Relaxed structures: P21/c SrNb2O6(010) on I-42d CuGaS2(110)

1 cell of SrNb2O6(010) on 2 of CuGaS2(110), with [100] along [1-10]; the film is strained by −2.4% and −5.0% in the plane and +4.2% along its normal. The learned potential PET-MAD placed the film on the substrate, for up to three pairs of terminations. DFT then relaxed up to 6 Å on each side of the interface, with the rest of the substrate held and the rest of the film rigid, and the same atoms of each slab alone.

The interface (24 Cu, 24 Ga, 28 Nb, 84 O, 48 S and 14 Sr atoms), relaxed in r2SCAN+rVV10:
222
Lattice="4.3727 6.0972 0 -8.5019 6.0972 0 0 0 56" pbc="T T F"
S -3.189 2.337 6.65
S -5.254 8.434 6.65
S -7.486 5.406 6.974
S -1.048 5.406 6.974
Cu -1.369 3.237 7.503
Ga -5.573 6.471 7.495
Ga 0.864 6.471 7.495
Cu -3.434 9.334 7.503
Cu -6.149 8.968 8.672
Cu 0.289 8.968 8.672
S -4.242 5.25 8.85
S 2.195 5.25 8.85
Ga -2.126 6.092 8.847
Ga 4.312 6.092 8.847
S 0.088 2.283 8.882
S -1.976 8.38 8.882
S -3.174 2.287 10.716
Ga -1.013 3.061 10.726
S -7.455 5.346 10.733
S -1.018 5.346 10.733
Cu -5.294 6.093 10.711
Cu 1.143 6.093 10.711
S -5.239 8.384 10.716
Ga -3.078 9.158 10.726
Cu 0 0 12.602
S 0.029 2.285 12.604
Ga -4.251 3.049 12.602
Ga 2.186 3.049 12.602
S -4.22 5.337 12.6
S 2.218 5.337 12.6
Cu -2.065 6.097 12.602
S -2.035 8.382 12.604
S -3.187 2.288 14.48
Cu -1.032 3.049 14.478
S -1.003 5.334 14.476
Ga -5.283 6.097 14.478
Ga 1.154 6.097 14.478
S -5.252 8.385 14.48
Cu -3.097 9.146 14.478
S -3.067 11.431 14.476
Ga 0 0 16.354
S 0.031 2.288 16.352
Cu -4.251 3.049 16.354
Cu 2.186 3.049 16.354
S -4.221 5.334 16.355
S 2.216 5.334 16.355
Ga -2.065 6.097 16.354
S -2.033 8.385 16.352
Ga -1.032 3.049 18.23
S -7.438 5.337 18.231
S -1.001 5.337 18.231
Cu -5.283 6.097 18.23
Cu 1.154 6.097 18.23
S -5.254 8.382 18.228
S 1.183 8.382 18.228
Ga -3.097 9.146 18.23
Cu 0 0 20.105
S 0.029 2.285 20.107
Ga -4.251 3.049 20.105
Ga 2.186 3.049 20.105
S -4.22 5.337 20.104
S 2.218 5.337 20.104
Cu -2.065 6.097 20.105
S -2.035 8.382 20.107
S -3.187 2.288 21.983
Cu -1.032 3.049 21.981
S -1.003 5.334 21.979
Ga -5.283 6.097 21.981
Ga 1.154 6.097 21.981
S -5.252 8.385 21.983
Cu -3.097 9.146 21.981
S -3.067 11.431 21.979
S 0.113 2.261 23.793
S 2.293 5.264 23.811
Ga -2.115 6.137 23.799
Cu 0.005 9.201 23.783
S -4.274 5.385 23.91
Ga -8.44 6.075 23.91
S -2.13 8.42 23.905
Cu -6.217 9.064 23.995
S 1.238 8.297 25.469
Ga -1.022 3.065 25.595
S -0.96 5.347 25.568
Cu 1.219 6.02 25.628
Ga -3.207 9.123 25.846
S -3.046 11.41 25.872
S -5.319 8.298 25.997
Cu -5.173 5.943 26.061
Ga -4.345 3.351 26.887
Cu -2.241 6.257 27.137
Cu 4.034 6.162 27.378
S -0.232 2.34 27.518
Ga 1.82 3.3 27.609
S -1.831 8.402 27.618
S 1.91 5.485 27.667
S -3.984 5.224 27.962
O -6.457 8.863 29.436
O -4.106 12.122 29.494
O -3.796 9.358 29.746
O -0.408 4.586 30.203
O -5.832 6.235 30.17
O 1.864 7.759 30.162
Nb -2.779 10.88 30.432
Sr -0.757 7.227 30.523
Nb -4.869 7.891 30.469
Nb 3.194 6.713 30.799
Nb 0.98 3.656 30.852
Sr -2.79 4.058 30.922
O 2.287 5.034 31.058
O -3.337 7.079 31.229
O -1.462 9.718 31.231
O 0.109 1.99 31.381
O -5.627 8.553 31.972
O -3.595 11.361 31.976
O -1.464 5.797 32.403
O 0.36 8.338 32.394
O -4.181 5.061 32.691
O 0.795 4.038 32.907
O 2.751 6.774 32.901
Nb -3.228 6.633 33.337
Nb -1.012 9.742 33.31
O -1.795 3.345 33.486
Sr -7.18 7.189 33.455
O -2.32 8.329 33.479
Sr -5.289 10.471 33.706
Nb -0.632 4.858 33.818
Nb 1.52 7.854 33.81
O -6.404 4.832 34.353
O -4.682 7.223 34.366
O 0.365 6.407 34.453
O -2.348 5.798 34.8
O 0.069 9.179 34.779
O 0.019 0.068 35.274
O 1.89 2.669 35.269
O -3.964 9.519 35.643
O -0.44 4.196 35.742
O -2.19 1.769 35.758
Sr -1.087 7.453 36.304
Nb -4.889 7.954 36.296
Nb -2.744 10.94 36.301
O 2.111 5.146 36.385
O -5.977 6.351 36.625
Nb 1.023 3.542 36.713
Sr -2.778 4.048 36.697
Nb 3.25 6.654 36.709
O -1.672 9.728 37.248
O -3.423 7.294 37.261
O 0.104 1.973 37.367
O -5.751 8.828 37.74
O -3.881 11.426 37.737
O -1.501 5.778 38.177
O 0.369 8.378 38.182
O -4.15 5.024 38.55
O 0.825 4.249 38.65
O 2.578 6.677 38.667
Nb -3.229 6.589 39.202
Sr -7.026 7.091 39.216
Nb -1.002 9.701 39.207
O -1.721 3.301 39.292
O -2.141 8.196 39.529
Nb -0.632 4.917 39.623
Nb 1.517 7.899 39.614
Sr -5.341 10.498 39.611
O -6.44 4.817 40.161
O -4.688 7.246 40.176
O 0.286 6.474 40.276
O -4.231 3.118 40.641
O -2.359 5.717 40.644
O 0.019 0.068 41.092
O 1.89 2.669 41.087
O -3.964 9.519 41.461
O -2.19 1.769 41.576
O -0.44 4.196 41.561
Sr -1.087 7.453 42.123
Nb -4.889 7.954 42.115
Nb -2.744 10.94 42.119
O 2.111 5.146 42.203
O -5.977 6.351 42.443
Nb 1.023 3.542 42.531
Sr -2.778 4.048 42.515
Nb 3.25 6.654 42.527
O -3.423 7.294 43.08
O -1.672 9.728 43.067
O 0.104 1.973 43.185
O -5.751 8.828 43.558
O -3.881 11.426 43.555
O -1.495 5.667 44.032
O 0.473 8.406 44.035
O -4.212 5.077 44.354
O 0.822 4.245 44.484
O 2.564 6.665 44.491
Nb -3.267 6.649 45.007
Nb -1.029 9.767 45.004
Sr -7.107 7.15 45.19
O -2.061 8.15 45.301
Sr -5.093 10.326 45.391
O -1.566 3.178 45.479
Nb -0.62 4.866 45.506
Nb 1.513 7.839 45.509
O -4.665 7.48 45.905
O -2.26 10.829 45.902
O 0.291 6.461 46.141
O -4.26 3.169 46.419
O -2.419 5.734 46.42
O 1.776 3.01 46.89
O 4.042 6.166 46.891
O -3.817 9.409 47.489
O -0.493 4.466 47.672
O -6.16 6.473 47.735
Sr -1.263 7.577 47.746
O 1.929 7.843 47.67
Nb -4.861 7.847 48.084
Nb -2.67 10.901 48.083
Sr -3.037 4.233 48.184
Nb 1.036 3.589 48.443
Nb 3.257 6.682 48.443
O -3.494 6.85 48.764
O -1.291 9.923 48.764
O 1.907 5.303 48.898
O -0.163 2.168 49.133
O -5.878 8.722 49.362
O -3.826 11.58 49.361

The strained slab of P21/c SrNb2O6(010) alone (28 Nb, 84 O and 14 Sr atoms), relaxed in r2SCAN+rVV10:
126
Lattice="4.3727 6.0972 0 -8.5019 6.0972 0 0 0 33.6" pbc="T T F"
O -6.489 8.857 6.844
O -4.165 12.1 6.844
O -3.7 9.313 7.069
O -5.759 6.172 7.31
O -0.358 4.628 7.466
O 1.806 7.647 7.468
Nb -4.909 7.905 7.752
Nb -2.756 10.909 7.751
Sr -0.812 7.239 8.011
Nb 1.009 3.631 8.145
Nb 3.189 6.672 8.146
Sr -2.59 3.897 8.468
O 2.313 4.998 8.488
O -3.391 7.056 8.583
O -1.465 9.742 8.585
O -0.036 2.066 8.732
O -5.658 8.479 9.305
O -3.541 11.435 9.304
O -1.456 5.765 9.786
O 0.377 8.321 9.788
O -4.152 5.019 10.059
O 0.792 4.01 10.315
O 2.76 6.757 10.317
Nb -3.252 6.624 10.698
Nb -1.013 9.747 10.695
Sr -7.277 7.26 10.828
O -2.314 8.317 10.78
O -1.802 3.332 10.897
Sr -5.251 10.427 11.028
Nb -0.609 4.844 11.209
Nb 1.525 7.823 11.213
O -6.42 4.825 11.727
O -4.69 7.23 11.735
O 0.351 6.404 11.861
O -2.363 5.809 12.172
O 0.046 9.171 12.17
O 0.017 0.058 12.662
O 1.888 2.659 12.657
O -3.966 9.509 13.031
O -2.192 1.759 13.146
O -0.442 4.186 13.13
Sr -1.089 7.443 13.692
Nb -4.891 7.944 13.684
Nb -2.746 10.93 13.689
O 2.109 5.136 13.773
O -5.979 6.341 14.012
Nb 1.021 3.532 14.101
Sr -2.78 4.038 14.085
Nb 3.248 6.644 14.097
O -3.425 7.284 14.649
O -1.674 9.718 14.636
O 0.102 1.963 14.755
O -5.753 8.818 15.127
O -3.883 11.416 15.125
O -1.503 5.768 15.565
O 0.367 8.368 15.57
O -4.152 5.014 15.937
O 0.823 4.239 16.038
O 2.576 6.667 16.054
Nb -3.231 6.579 16.59
Sr -7.028 7.081 16.604
Nb -1.004 9.691 16.595
O -1.723 3.291 16.68
O -2.143 8.186 16.917
Nb -0.634 4.907 17.01
Nb 1.515 7.889 17.002
Sr -5.343 10.488 16.999
O -6.442 4.807 17.549
O -4.69 7.236 17.564
O 0.284 6.464 17.664
O -4.233 3.108 18.029
O -2.361 5.707 18.032
O 0.017 0.058 18.48
O 1.888 2.659 18.475
O -3.966 9.509 18.849
O -0.442 4.186 18.948
O -2.192 1.759 18.964
Sr -1.089 7.443 19.51
Nb -4.891 7.944 19.503
Nb -2.746 10.93 19.507
O 2.109 5.136 19.591
O -5.979 6.341 19.831
Nb 1.021 3.532 19.919
Sr -2.78 4.038 19.903
Nb 3.248 6.644 19.915
O -3.425 7.284 20.468
O -1.674 9.718 20.454
O 0.102 1.963 20.573
O -5.753 8.818 20.946
O -3.883 11.416 20.943
O -1.497 5.657 21.42
O 0.471 8.396 21.423
O -4.214 5.067 21.742
O 0.82 4.235 21.871
O 2.562 6.655 21.879
Nb -3.269 6.639 22.395
Nb -1.031 9.757 22.392
Sr -7.109 7.14 22.578
O -2.062 8.14 22.689
Sr -5.095 10.316 22.779
O -1.568 3.168 22.867
Nb -0.622 4.856 22.893
Nb 1.511 7.829 22.897
O -4.667 7.47 23.293
O -2.262 10.819 23.29
O 0.29 6.452 23.529
O -4.262 3.159 23.807
O -2.421 5.724 23.808
O 1.774 3 24.278
O 4.04 6.156 24.279
O -3.819 9.399 24.877
O -0.495 4.456 25.06
O -6.162 6.463 25.123
Sr -1.264 7.567 25.134
O 1.927 7.834 25.058
Nb -4.863 7.837 25.472
Nb -2.672 10.891 25.471
Sr -3.039 4.223 25.572
Nb 1.033 3.579 25.831
Nb 3.255 6.673 25.831
O -3.496 6.84 26.151
O -1.293 9.913 26.152
O 1.905 5.293 26.285
O -0.165 2.159 26.521
O -5.88 8.712 26.75
O -3.828 11.57 26.749
